Relaxed crystal structures

Cu2GeSe2S (Imm2), relaxed in HSE06:
{"group": "Imm2", "cell": {"a": 3.854, "b": 11.643, "c": 5.531}, "sites": [["Cu", "4d", 0, 0.3444, 0], ["Ge", "2a", 0, 0, 0.0115], ["Se", "4d", 0, 0.1684, 0.2394], ["S", "2b", 0, 0.5, 0.2562]]}

Cu2GeSe2S (Cc), relaxed in HSE06:
{"group": "Cc", "cell": {"a": 6.699, "b": 11.684, "c": 6.702, "beta": 108.44}, "sites": [["Cu", "4a", 0.375, 0.2496, 0.625], ["Cu", "4a", 0.411, 0.4051, 0.1056], ["Ge", "4a", 0.3767, 0.0885, 0.0893], ["Se", "4a", 0.0173, 0.4159, -0.0243], ["Se", "4a", 0.0099, 0.0853, 0.9858], ["S", "4a", 0.5138, 0.2404, 0.9838]]}

LiTl2CuSe4 (I-4), relaxed in HSE06:
{"group": "I-4", "cell": {"a": 5.937, "c": 11.999}, "sites": [["Li", "2a", 0, 0, 0], ["Tl", "2b", 0, 0, 0.5], ["Tl", "2c", 0, 0.5, 0.25], ["Cu", "2d", 0, 0.5, 0.75], ["Se", "8g", 0.2243, 0.2572, 0.8717]]}
